Relaxed structures: Pm-3m NbO(100) on Fm-3m TiC(100)

1 cell of NbO(100) on 2 of TiC(100), with [001] along [001]; the film is strained by +2.8% and +2.8% in the plane and −1.0% along its normal. The learned potential PET-MAD placed the film on the substrate, for up to three pairs of terminations. DFT then relaxed up to 6 Å on each side of the interface, with the rest of the substrate held and the rest of the film rigid, and the same atoms of each slab alone.

The interface (12 C, 9 Nb, 9 O and 12 Ti atoms), relaxed in r2SCAN+rVV10:
42
Lattice="3.0589 3.0589 0 -3.0589 3.0589 0 0 0 38.4" pbc="T T F"
C -0.001 3.059 7.497
C 3.058 3.059 7.497
Ti 1.528 1.53 7.597
Ti 1.528 4.589 7.597
Ti -0.001 0.002 9.686
C 1.528 1.529 9.67
Ti -0.001 3.061 9.686
C 1.528 4.588 9.67
Ti -1.53 1.532 11.831
Ti 1.528 1.532 11.831
C 0 3.058 11.823
C 3.058 3.058 11.823
Ti -0.001 0 13.987
C -1.53 1.53 13.986
C 1.529 1.53 13.986
Ti -0.001 3.059 13.979
Ti -1.53 1.529 16.119
Ti 1.529 1.529 16.119
C -0.001 3.059 16.157
C 3.058 3.059 16.15
Ti -0.001 3.058 18.206
Ti 3.058 3.058 18.225
C 1.529 1.529 18.345
C 1.529 4.588 18.345
Nb -1.526 1.528 20.467
Nb 1.526 1.532 20.468
O -3.057 3.057 20.492
O 1.531 1.533 22.622
Nb -0.003 3.06 22.624
O 1.532 4.585 22.621
Nb -1.526 1.536 24.686
O -3.059 3.058 24.684
Nb -1.523 4.579 24.685
Nb -0.013 3.062 26.706
O 1.528 1.543 26.767
O 1.534 4.575 26.767
O -3.054 3.057 28.798
Nb -1.518 1.552 28.934
Nb -1.495 4.552 28.933
Nb -0.001 3.068 30.809
O -1.519 1.529 30.934
O -1.511 4.586 30.936

The strained slab of Pm-3m NbO(100) alone (9 Nb and 9 O atoms), relaxed in r2SCAN+rVV10:
18
Lattice="3.0589 3.0589 0 -3.0589 3.0589 0 0 0 24" pbc="T T F"
O -3.049 3.054 6.709
Nb -1.522 4.586 7.042
Nb 1.534 4.58 7.046
O -1.519 1.519 9.047
Nb 0.005 3.054 8.97
O -1.522 4.587 9.046
O 0.006 6.11 11.092
Nb -1.516 1.529 11.166
Nb -1.519 4.573 11.162
O 1.534 1.538 13.215
Nb -0.006 3.056 13.154
O 1.541 4.569 13.215
O -3.047 3.051 15.246
Nb -1.512 1.546 15.382
Nb -1.488 4.547 15.381
Nb 0.006 3.062 17.257
O -1.512 1.523 17.383
O -1.504 4.58 17.384
